Relaxed structures from a DFT study of interstitial W in SiC (P63mc)

They can include metastable forms and reference structures, such as a clean host or a free molecule. Learned potentials proposed many of the starting structures, and made any amorphous part.

A periodic cell (C200Si200W, charge +2), relaxed in r2SCAN:
401
Lattice="15.3893 0 0 -7.6947 13.3275 0 0 0 20.1545" pbc="T T T"
C 9.237 5.229 1.844
C -4.587 7.974 1.839
C -6.16 10.699 1.839
C -2.961 10.73 1.821
C 6.069 10.716 1.844
C -0.003 0.006 1.887
C 3.085 0.007 1.886
C 6.168 0.011 1.882
C 9.234 0.001 1.884
C 12.302 0.01 1.883
C -1.539 2.666 1.887
C 1.54 2.667 1.888
C 4.62 2.668 1.888
C 7.693 2.653 1.884
C 10.776 2.652 1.883
C -3.075 5.326 1.887
C 0.002 5.331 1.888
C 3.079 5.332 1.89
C 6.158 5.331 1.892
C -1.529 7.999 1.886
C 1.542 7.998 1.888
C 4.618 7.999 1.892
C 7.694 7.996 1.888
C 0.016 10.667 1.882
C 3.067 10.667 1.884
Si -4.46 9.864 2.11
Si 9.221 6.91 2.415
Si 7.517 9.862 2.414
Si 0 1.787 2.52
Si 3.08 1.789 2.52
Si 6.157 1.778 2.519
Si 9.234 1.771 2.52
Si 12.312 1.777 2.519
Si -1.531 4.438 2.52
Si 1.54 4.443 2.521
Si 4.611 4.44 2.522
Si 7.671 4.405 2.524
Si 10.799 4.405 2.522
Si -3.045 7.093 2.519
Si 0.011 7.104 2.52
Si 3.073 7.105 2.522
Si 6.137 7.097 2.537
Si -1.491 9.769 2.521
Si 1.541 9.774 2.519
Si 4.573 9.772 2.524
Si 0.007 12.443 2.519
Si 3.073 12.443 2.52
Si -6.152 12.475 2.519
Si -3.058 12.483 2.521
Si 6.136 12.482 2.522
W 9.339 8.947 3.386
C -0.002 1.781 4.415
C 3.077 1.778 4.415
C 6.154 1.775 4.415
C 9.232 1.774 4.415
C 12.31 1.777 4.415
C -1.536 4.439 4.415
C 1.538 4.442 4.416
C 4.611 4.436 4.417
C 7.692 4.435 4.417
C 10.773 4.434 4.415
C -3.064 7.092 4.411
C 0 7.107 4.415
C 3.069 7.107 4.417
C 6.125 7.091 4.426
C -1.54 9.777 4.413
C 1.536 9.773 4.415
C 4.609 9.776 4.417
C -3.076 12.437 4.413
C 0 12.439 4.414
C 3.075 12.44 4.415
C 6.148 12.444 4.415
C -6.162 12.459 4.411
C 9.198 7.066 4.497
C 7.641 9.764 4.497
C -4.593 9.788 4.623
Si 3.085 0.011 5.046
Si 6.163 0.002 5.046
Si 9.232 -0.001 5.044
Si 12.301 0.005 5.046
Si 15.374 0.016 5.047
Si 1.538 2.668 5.044
Si 4.615 2.662 5.044
Si 7.693 2.654 5.047
Si 10.771 2.654 5.046
Si 13.849 2.665 5.043
Si 0.001 5.329 5.044
Si 3.074 5.329 5.044
Si 12.318 5.31 5.047
Si -1.526 7.998 5.046
Si 1.535 7.997 5.044
Si 0.005 10.667 5.046
Si 3.067 10.667 5.047
Si 6.144 5.31 5.051
Si 9.234 5.293 5.066
Si -4.535 7.943 5.138
Si 7.604 7.944 5.137
Si 4.593 7.997 5.051
Si -3.045 10.681 5.089
Si 6.122 10.682 5.065
Si -6.161 10.76 5.138
C 6.155 -0.001 6.932
C 9.231 -0.001 6.93
C 12.308 0 6.931
C 15.384 0.001 6.932
C 1.537 2.665 6.929
C 4.615 2.663 6.93
C 7.692 2.662 6.932
C 10.771 2.662 6.931
C 13.849 2.665 6.929
C -0.002 5.33 6.929
C 3.076 5.33 6.93
C 6.153 5.326 6.934
C 9.231 5.321 6.944
C 12.31 5.326 6.932
C -1.541 7.997 6.931
C 1.536 7.996 6.93
C 4.611 7.997 6.934
C -0.001 10.662 6.932
C 3.073 10.662 6.932
C 6.145 10.666 6.944
C -4.618 13.326 6.931
C 7.681 7.989 6.98
C 10.776 7.98 6.984
C -3.069 10.668 6.961
C 9.221 10.674 6.984
Si 1.536 0.891 7.565
Si 4.618 0.889 7.566
Si 7.694 0.887 7.565
Si 10.769 0.887 7.565
Si 13.845 0.891 7.566
Si 6.152 3.548 7.567
Si 9.231 3.541 7.572
Si 12.311 3.548 7.566
Si -0.001 3.553 7.563
Si 3.076 3.553 7.563
Si -1.538 6.216 7.565
Si 1.537 6.219 7.563
Si 4.612 6.217 7.567
Si 7.689 6.2 7.587
Si 10.773 6.195 7.591
Si -3.065 8.888 7.589
Si 0.001 8.885 7.566
Si 3.07 8.886 7.567
Si 6.136 8.89 7.587
Si 9.228 8.882 7.589
Si -4.608 11.561 7.589
Si -1.529 11.556 7.58
Si 1.537 11.551 7.565
Si 4.604 11.555 7.572
Si 7.673 11.564 7.591
C 1.537 0.888 9.457
C 4.615 0.888 9.457
C 7.693 0.887 9.457
C 10.771 0.888 9.457
C 13.848 0.889 9.457
C 9.232 3.55 9.461
C -0.001 3.553 9.455
C 3.076 3.553 9.455
C 6.154 3.552 9.458
C 12.31 3.552 9.457
C -1.541 6.219 9.457
C 1.537 6.219 9.455
C 4.615 6.219 9.458
C 7.693 6.213 9.47
C 10.771 6.212 9.472
C -3.077 8.885 9.471
C -0.002 8.885 9.457
C 3.075 8.885 9.458
C 6.149 8.887 9.47
C 9.231 8.884 9.47
C -4.617 11.552 9.471
C -1.536 11.552 9.466
C 1.537 11.55 9.457
C 4.612 11.552 9.461
C 7.687 11.553 9.472
Si -0.003 0.005 10.087
Si 3.077 0.004 10.086
Si 6.156 0.002 10.084
Si 9.232 -0.001 10.081
Si 12.309 0.001 10.083
Si -1.539 2.665 10.081
Si 1.538 2.666 10.08
Si 4.614 2.665 10.081
Si 7.692 2.663 10.083
Si 10.772 2.663 10.083
Si -3.076 5.326 10.087
Si 0 5.33 10.08
Si 3.075 5.33 10.081
Si 6.151 5.327 10.087
Si 9.231 5.323 10.092
Si -1.536 7.994 10.086
Si 1.537 7.995 10.081
Si 4.61 7.995 10.087
Si 7.689 7.994 10.09
Si 10.773 7.993 10.09
Si -3.075 10.664 10.091
Si 0.001 10.661 10.084
Si 3.074 10.662 10.083
Si 6.148 10.664 10.092
Si 9.23 10.665 10.09
C -0.001 0.002 11.971
C 3.077 0.002 11.97
C 6.155 0.001 11.969
C 9.233 0 11.967
C 12.311 0.001 11.969
C -1.539 2.666 11.967
C 1.538 2.666 11.967
C 4.615 2.666 11.968
C 7.693 2.665 11.969
C 10.772 2.665 11.969
C -3.077 5.329 11.971
C 0 5.33 11.967
C 3.077 5.331 11.968
C 6.153 5.33 11.971
C 9.232 5.329 11.974
C -4.617 7.995 11.973
C -1.538 7.995 11.97
C 1.538 7.995 11.968
C 4.614 7.995 11.971
C 7.692 7.995 11.973
C -6.157 10.663 11.973
C -3.078 10.662 11.973
C 0 10.661 11.969
C 3.077 10.662 11.969
C 6.153 10.662 11.974
Si 0 1.779 12.598
Si 3.077 1.779 12.598
Si 6.154 1.778 12.597
Si 9.233 1.776 12.597
Si 12.312 1.777 12.597
Si -1.537 4.441 12.598
Si 1.539 4.442 12.597
Si 4.614 4.442 12.599
Si 7.692 4.441 12.599
Si 10.773 4.441 12.599
Si -3.076 7.106 12.598
Si 0.001 7.106 12.598
Si 3.076 7.106 12.599
Si 6.152 7.106 12.599
Si 9.232 7.106 12.599
Si -4.617 9.774 12.598
Si -1.537 9.773 12.598
Si 1.539 9.772 12.597
Si 4.614 9.773 12.599
Si 7.692 9.774 12.599
Si -6.157 12.442 12.598
Si -3.078 12.441 12.598
Si 0 12.439 12.596
Si 3.077 12.439 12.597
Si 6.154 12.441 12.599
C 0.001 1.779 14.492
C 3.078 1.78 14.492
C 6.155 1.779 14.49
C 9.234 1.777 14.491
C 12.313 1.778 14.491
C -1.537 4.442 14.492
C 1.54 4.443 14.493
C 4.616 4.443 14.494
C 7.693 4.442 14.493
C 10.773 4.442 14.493
C -3.076 7.107 14.492
C 0.002 7.107 14.492
C 3.078 7.107 14.494
C 6.154 7.107 14.493
C 9.233 7.108 14.493
C -4.616 9.774 14.492
C -1.537 9.773 14.491
C 1.54 9.772 14.49
C 4.616 9.773 14.493
C 7.694 9.774 14.493
C -6.156 12.441 14.492
C -3.078 12.441 14.491
C 0 12.44 14.49
C 3.078 12.439 14.491
C 6.156 12.44 14.493
Si 0 0.004 15.109
Si 3.078 0.004 15.108
Si 6.157 0.004 15.106
Si 9.234 0 15.11
Si 12.311 0.002 15.109
Si -1.538 2.666 15.112
Si 1.539 2.667 15.113
Si 4.617 2.667 15.113
Si 7.694 2.665 15.109
Si 10.774 2.665 15.109
Si -3.075 5.329 15.109
Si 0.002 5.331 15.113
Si 3.078 5.331 15.114
Si 6.154 5.33 15.112
Si 9.233 5.329 15.108
Si -4.615 7.996 15.105
Si -1.535 7.995 15.108
Si 1.54 7.996 15.113
Si 4.615 7.996 15.112
Si 7.693 7.996 15.107
Si -6.156 10.664 15.105
Si -3.075 10.664 15.105
Si 0.004 10.661 15.106
Si 3.077 10.662 15.109
Si 6.154 10.663 15.108
C 0.001 0.005 17
C 3.079 0.005 16.999
C 6.158 0.006 16.995
C 9.235 0.001 17
C 12.312 0.003 16.999
C -1.537 2.667 17.003
C 1.54 2.667 17.005
C 4.618 2.668 17.004
C 7.693 2.665 16.999
C 10.775 2.665 16.999
C -3.074 5.329 17
C 0.002 5.331 17.005
C 3.079 5.332 17.006
C 6.155 5.331 17.004
C 9.233 5.329 17
C -4.614 7.996 16.998
C -1.534 7.995 16.999
C 1.541 7.996 17.004
C 4.617 7.996 17.004
C 7.693 7.996 17
C -6.155 10.665 16.998
C -3.072 10.665 16.997
C 0.006 10.661 16.995
C 3.077 10.661 16.999
C 6.153 10.663 17
Si 1.54 0.892 17.628
Si 4.62 0.892 17.626
Si 7.697 0.89 17.625
Si 10.773 0.889 17.626
Si 13.85 0.891 17.628
Si 9.234 3.546 17.617
Si 0.001 3.555 17.632
Si 3.079 3.555 17.632
Si 6.156 3.554 17.63
Si 12.313 3.552 17.628
Si -1.535 6.219 17.628
Si 1.54 6.22 17.632
Si 4.616 6.219 17.632
Si 7.693 6.217 17.621
Si 10.777 6.213 17.612
Si -3.07 8.885 17.609
Si 0.004 8.886 17.626
Si 3.078 8.886 17.63
Si 6.153 8.885 17.621
Si 9.233 8.885 17.607
Si -4.613 11.558 17.609
Si -1.524 11.559 17.606
Si 1.541 11.552 17.625
Si 4.61 11.556 17.617
Si 7.691 11.558 17.612
C 1.54 0.89 19.529
C 4.621 0.891 19.526
C 7.699 0.891 19.523
C 10.773 0.889 19.524
C 13.85 0.89 19.527
C 9.235 3.539 19.513
C 0.001 3.555 19.53
C 3.079 3.555 19.531
C 6.158 3.555 19.53
C 12.313 3.553 19.527
C -1.537 6.22 19.529
C 1.541 6.221 19.531
C 4.619 6.221 19.532
C 7.697 6.218 19.527
C 10.775 6.208 19.512
C -3.069 8.888 19.512
C 0.004 8.887 19.526
C 3.08 8.887 19.53
C 6.155 8.888 19.527
C 9.233 8.885 19.51
C -4.61 11.557 19.511
C -1.51 11.568 19.498
C 1.543 11.553 19.523
C 4.604 11.56 19.513
C 7.686 11.559 19.512
Si -0.001 0.01 20.144
Si 3.082 0.01 20.143
Si 6.164 0.011 20.142
Si 9.236 0.001 20.147
Si 12.308 0.007 20.144
Si -1.537 2.667 20.15
Si 7.694 2.661 20.145
Si 10.776 2.66 20.144
Si -3.07 5.325 20.144
Si 9.235 5.304 20.099
Si -1.528 7.995 20.143
Si 7.696 7.998 20.119
Si 10.775 7.985 20.085
Si -3.034 10.688 20.062
Si 0.013 10.664 20.142
Si 3.074 10.664 20.145
Si 6.133 10.677 20.099
Si 9.225 10.671 20.085
Si 1.54 2.669 20.151
Si 4.618 2.669 20.15
Si 0.004 5.331 20.151
Si 3.078 5.331 20.152
Si 6.152 5.329 20.15
Si 1.542 7.996 20.15
Si 4.613 7.995 20.15

A periodic cell (C200Si200W, charge +1, net moment 1 μB), relaxed in r2SCAN:
401
Lattice="15.3893 0 0 -7.6947 13.3275 0 0 0 20.1545" pbc="T T T"
Si 1.538 2.668 -0.001
Si 0.001 5.331 -0.001
Si 3.076 5.331 -0.001
C 9.233 5.2 1.832
C -2.964 10.728 1.832
C 6.041 10.728 1.832
C -0.007 0.01 1.891
C 3.083 0.01 1.891
C 6.17 0.013 1.881
C 9.233 0 1.882
C 12.296 0.013 1.881
C 7.69 2.647 1.881
C 10.776 2.647 1.881
C -1.54 2.665 1.888
C 1.538 2.668 1.89
C 4.617 2.665 1.888
C -3.073 5.321 1.891
C 0.001 5.33 1.89
C 3.076 5.33 1.89
C 6.15 5.321 1.891
C -4.585 7.978 1.897
C -1.528 7.998 1.891
C 1.538 7.998 1.888
C 4.605 7.997 1.891
C 7.662 7.978 1.897
C -6.156 10.699 1.897
C 0.018 10.669 1.881
C 3.059 10.669 1.881
Si 9.233 6.865 2.431
Si -4.406 9.896 2.431
Si 7.484 9.896 2.431
Si -0.002 1.787 2.522
Si 3.079 1.786 2.522
Si 6.156 1.777 2.519
Si 9.233 1.769 2.519
Si 12.31 1.777 2.519
Si -1.532 4.437 2.522
Si 1.538 4.443 2.522
Si 4.609 4.437 2.522
Si 7.666 4.397 2.523
Si 10.8 4.397 2.523
Si -3.052 7.093 2.531
Si 0.008 7.105 2.522
Si 3.069 7.105 2.522
Si 6.129 7.093 2.531
Si -1.486 9.773 2.523
Si 1.538 9.775 2.519
Si 4.563 9.773 2.522
Si 0.006 12.443 2.519
Si 3.07 12.443 2.519
Si -6.156 12.47 2.531
Si -3.053 12.486 2.523
Si 6.13 12.486 2.523
W 9.233 8.885 3.35
C -0.002 1.783 4.416
C 3.079 1.783 4.416
C 6.155 1.777 4.415
C 9.233 1.773 4.415
C 12.311 1.777 4.415
C -1.535 4.439 4.416
C 1.538 4.443 4.417
C 4.612 4.439 4.416
C 7.689 4.424 4.415
C 10.777 4.424 4.415
C -3.055 7.095 4.418
C 0.005 7.107 4.416
C 3.072 7.107 4.416
C 6.131 7.095 4.418
C -1.52 9.779 4.415
C 1.538 9.774 4.415
C 4.597 9.779 4.415
C 0.003 12.441 4.415
C 3.074 12.441 4.415
C -6.156 12.467 4.418
C -3.064 12.453 4.415
C 6.141 12.453 4.415
C 9.233 7.008 4.481
C -4.531 9.824 4.481
C 7.608 9.824 4.481
Si 3.089 0.013 5.044
Si 6.165 0.008 5.045
Si 9.233 0 5.043
Si 12.301 0.008 5.045
Si 15.378 0.013 5.044
Si -1.54 2.666 5.042
Si 1.538 2.668 5.042
Si 4.617 2.666 5.042
Si 7.692 2.653 5.045
Si 10.774 2.653 5.045
Si 0.002 5.33 5.042
Si 3.075 5.33 5.042
Si 6.15 5.315 5.044
Si 12.316 5.315 5.044
Si -1.523 8 5.044
Si 1.538 7.997 5.042
Si 4.6 8 5.044
Si 0.011 10.667 5.045
Si 3.066 10.667 5.045
Si 9.233 5.283 5.062
Si -4.554 7.96 5.09
Si 7.631 7.96 5.09
Si -6.156 10.736 5.09
Si -3.037 10.687 5.062
Si 6.114 10.687 5.062
C 3.081 0.002 6.93
C 6.159 0.002 6.932
C 9.233 0 6.931
C 12.307 0.002 6.932
C 15.386 0.002 6.93
C -1.54 2.665 6.93
C 1.538 2.666 6.929
C 4.617 2.665 6.93
C 7.694 2.662 6.932
C 10.772 2.662 6.932
C 0 5.331 6.929
C 3.077 5.331 6.929
C 6.156 5.328 6.93
C 9.233 5.314 6.943
C 12.311 5.328 6.93
C -4.613 7.994 6.95
C -1.537 7.999 6.93
C 1.538 7.998 6.93
C 4.614 7.999 6.93
C 7.69 7.994 6.95
C -6.156 10.668 6.95
C -3.064 10.671 6.943
C 0.003 10.665 6.932
C 3.074 10.665 6.932
C 6.141 10.671 6.943
Si 1.538 0.89 7.561
Si 4.62 0.89 7.563
Si 7.696 0.888 7.565
Si 10.771 0.888 7.565
Si 13.847 0.89 7.563
Si 9.233 3.542 7.572
Si -0.001 3.554 7.561
Si 3.078 3.554 7.561
Si 6.156 3.551 7.563
Si 12.311 3.551 7.563
Si -1.538 6.219 7.561
Si 1.538 6.22 7.561
Si 4.615 6.219 7.561
Si 7.694 6.207 7.57
Si 10.772 6.207 7.57
Si -3.067 8.892 7.57
Si 0.003 8.887 7.563
Si 3.074 8.887 7.563
Si 6.144 8.892 7.57
Si 9.233 8.885 7.566
Si -4.606 11.557 7.57
Si -1.529 11.557 7.572
Si 1.538 11.553 7.565
Si 4.606 11.557 7.572
Si 7.683 11.557 7.57
C 1.539 0.889 9.455
C 4.617 0.889 9.457
C 7.695 0.889 9.458
C 10.772 0.889 9.458
C 13.849 0.889 9.457
C 0 3.554 9.455
C 3.078 3.554 9.455
C 6.156 3.554 9.457
C 9.233 3.551 9.462
C 12.311 3.554 9.457
C -1.54 6.22 9.455
C 1.538 6.22 9.455
C 4.617 6.22 9.455
C 7.694 6.218 9.46
C 10.772 6.218 9.46
C -3.076 8.887 9.46
C 0 8.886 9.457
C 3.077 8.886 9.457
C 6.153 8.887 9.46
C 9.233 8.885 9.457
C -4.615 11.552 9.46
C -1.536 11.553 9.462
C 1.539 11.551 9.458
C 4.613 11.553 9.462
C 7.692 11.552 9.46
Si -0.001 0.002 10.081
Si 3.078 0.002 10.081
Si 6.156 0.002 10.082
Si 9.233 0 10.081
Si 12.31 0.002 10.082
Si -1.539 2.666 10.079
Si 1.539 2.666 10.079
Si 4.616 2.666 10.08
Si 7.694 2.664 10.082
Si 10.773 2.664 10.082
Si -3.077 5.33 10.081
Si 0 5.331 10.079
Si 3.077 5.331 10.079
Si 6.154 5.33 10.081
Si 9.233 5.328 10.083
Si -4.616 7.996 10.081
Si -1.537 7.996 10.081
Si 1.538 7.996 10.079
Si 4.614 7.996 10.081
Si 7.693 7.996 10.081
Si -6.156 10.664 10.081
Si -3.076 10.664 10.083
Si 0.001 10.663 10.082
Si 3.076 10.663 10.082
Si 6.153 10.664 10.083
C 0 0.001 11.968
C 3.077 0.001 11.969
C 6.155 0.001 11.969
C 9.233 0 11.968
C 12.311 0.001 11.969
C -1.539 2.666 11.967
C 1.539 2.666 11.967
C 4.616 2.666 11.967
C 7.693 2.666 11.969
C 10.773 2.666 11.969
C -3.078 5.331 11.968
C 0 5.331 11.967
C 3.077 5.331 11.967
C 6.155 5.331 11.968
C 9.233 5.331 11.97
C -4.617 7.997 11.969
C -1.539 7.996 11.969
C 1.539 7.996 11.967
C 4.616 7.996 11.969
C 7.694 7.997 11.969
C -6.156 10.662 11.969
C -3.078 10.663 11.97
C 0 10.662 11.969
C 3.077 10.662 11.969
C 6.155 10.663 11.97
Si 0 1.778 12.597
Si 3.077 1.778 12.597
Si 6.154 1.778 12.597
Si 9.233 1.777 12.596
Si 12.312 1.778 12.596
Si -1.538 4.443 12.597
Si 1.539 4.443 12.597
Si 4.615 4.443 12.597
Si 7.694 4.443 12.598
Si 10.773 4.443 12.598
Si -3.078 7.108 12.598
Si 0 7.108 12.597
Si 3.077 7.108 12.597
Si 6.155 7.108 12.598
Si 9.233 7.108 12.598
Si -4.617 9.774 12.598
Si -1.539 9.773 12.598
Si 1.538 9.772 12.597
Si 4.616 9.773 12.598
Si 7.694 9.774 12.598
Si -6.156 12.44 12.598
Si -3.079 12.44 12.598
Si 0 12.439 12.596
Si 3.077 12.439 12.596
Si 6.156 12.44 12.598
C 0 1.778 14.493
C 3.077 1.778 14.493
C 6.154 1.778 14.49
C 9.233 1.778 14.49
C 12.313 1.778 14.49
C -1.539 4.443 14.493
C 1.539 4.443 14.493
C 4.616 4.443 14.493
C 7.694 4.443 14.492
C 10.773 4.443 14.492
C -3.078 7.108 14.494
C 0 7.108 14.493
C 3.077 7.108 14.493
C 6.155 7.108 14.494
C 9.233 7.109 14.494
C -4.617 9.774 14.494
C -1.54 9.773 14.492
C 1.538 9.772 14.49
C 4.617 9.773 14.492
C 7.694 9.774 14.494
C -6.156 12.439 14.494
C -3.079 12.44 14.492
C -0.001 12.439 14.49
C 3.078 12.439 14.49
C 6.156 12.44 14.492
Si 0 0.001 15.113
Si 3.077 0.001 15.113
Si 6.155 0.002 15.109
Si 9.233 0 15.11
Si 12.311 0.002 15.109
Si -1.539 2.666 15.113
Si 1.539 2.666 15.115
Si 4.616 2.666 15.113
Si 7.693 2.665 15.109
Si 10.774 2.665 15.109
Si -3.077 5.331 15.113
Si 0 5.331 15.115
Si 3.077 5.331 15.115
Si 6.154 5.331 15.113
Si 9.233 5.331 15.112
Si -4.617 7.997 15.113
Si -1.539 7.996 15.113
Si 1.538 7.996 15.113
Si 4.616 7.996 15.113
Si 7.694 7.997 15.113
Si -6.156 10.662 15.113
Si -3.078 10.663 15.112
Si 0.001 10.661 15.109
Si 3.076 10.661 15.109
Si 6.155 10.663 15.112
C 0 0.002 17.004
C 3.077 0.002 17.004
C 6.155 0.003 16.997
C 9.233 0 16.998
C 12.311 0.003 16.997
C -1.539 2.666 17.004
C 1.538 2.666 17.006
C 4.616 2.666 17.004
C 7.692 2.664 16.997
C 10.775 2.664 16.997
C -3.077 5.331 17.004
C 0 5.331 17.006
C 3.077 5.331 17.006
C 6.154 5.331 17.004
C 9.233 5.33 17.004
C -4.617 7.997 17.007
C -1.538 7.996 17.004
C 1.538 7.996 17.004
C 4.615 7.996 17.004
C 7.694 7.997 17.007
C -6.156 10.662 17.007
C -3.077 10.663 17.004
C 0.002 10.661 16.997
C 3.075 10.661 16.997
C 6.154 10.663 17.004
Si 1.538 0.89 17.634
Si 4.617 0.89 17.63
Si 7.695 0.888 17.625
Si 10.771 0.888 17.625
Si 13.849 0.89 17.63
Si 9.233 3.545 17.617
Si 0 3.554 17.634
Si 3.077 3.555 17.634
Si 6.155 3.553 17.63
Si 12.311 3.553 17.63
Si -1.538 6.219 17.633
Si 1.538 6.22 17.634
Si 4.615 6.219 17.633
Si 7.692 6.218 17.628
Si 10.775 6.218 17.628
Si -3.076 8.884 17.628
Si 0.001 8.886 17.63
Si 3.076 8.886 17.63
Si 6.152 8.884 17.628
Si 9.233 8.885 17.632
Si -4.617 11.554 17.628
Si -1.531 11.556 17.617
Si 1.538 11.552 17.625
Si 4.608 11.556 17.617
Si 7.694 11.554 17.628
C 1.538 0.889 19.532
C 4.618 0.889 19.528
C 7.696 0.888 19.521
C 10.77 0.888 19.521
C 13.848 0.889 19.528
C 9.233 3.534 19.507
C -0.001 3.554 19.531
C 3.078 3.554 19.531
C 6.156 3.553 19.528
C 12.31 3.553 19.528
C -1.539 6.22 19.532
C 1.538 6.22 19.531
C 4.616 6.22 19.532
C 7.694 6.216 19.53
C 10.773 6.216 19.53
C -3.075 8.887 19.53
C 0.001 8.887 19.528
C 3.076 8.887 19.528
C 6.152 8.887 19.53
C 9.233 8.885 19.538
C -4.614 11.553 19.53
C -1.522 11.561 19.507
C 1.538 11.553 19.521
C 4.599 11.561 19.507
C 7.691 11.553 19.53
Si 6.161 0.006 20.144
Si 9.233 0 20.146
Si 12.305 0.006 20.144
Si 7.692 2.658 20.144
Si 10.774 2.658 20.144
Si 9.233 5.3 20.1
Si -4.616 7.996 20.145
Si 7.693 7.996 20.145
Si -6.156 10.664 20.145
Si -3.051 10.678 20.1
Si 0.007 10.665 20.144
Si 3.07 10.664 20.144
Si 6.128 10.678 20.1
Si -0.003 0.007 20.152
Si 3.08 0.007 20.152
Si -1.539 2.666 20.152
Si 4.616 2.666 20.152
Si -3.074 5.326 20.152
Si 6.151 5.326 20.152
Si -1.533 7.996 20.152
Si 1.538 7.996 20.152
Si 4.61 7.996 20.152
